Relaxed structures from a DFT study of gaseous GeH2(NH2)2; name: diaminogermane

They can include metastable forms and fragments. An ion may have rearranged or come apart. Learned potentials proposed many of the starting structures.

The neutral form of GeH2(NH2)2 (1 Ge, 6 H and 2 N atoms, singlet), relaxed in ωB97X-D3(BJ):
9
pbc="F F F"
Ge -0.112 0.577 0.059
H 0.228 1.661 -0.985
H -0.787 1.227 1.284
N 1.3 -0.374 0.737
H 1.85 0.096 1.442
H 1.911 -0.785 0.046
N -1.097 -0.674 -0.847
H -1.48 -1.415 -0.277
H -1.813 -0.312 -1.46

The cation of GeH2(NH2)2 (1 Ge, 6 H and 2 N atoms, charge +1, doublet), relaxed in ωB97X-D3(BJ):
9
pbc="F F F"
Ge -0.138 0.944 0.157
H 0.334 1.93 -0.888
H -0.81 1.373 1.442
N 1.196 -0.305 0.514
H 1.117 -0.966 1.28
H 1.836 -0.623 -0.207
N -1.087 -0.443 -0.64
H -1.586 -1.133 -0.089
H -0.862 -0.778 -1.57
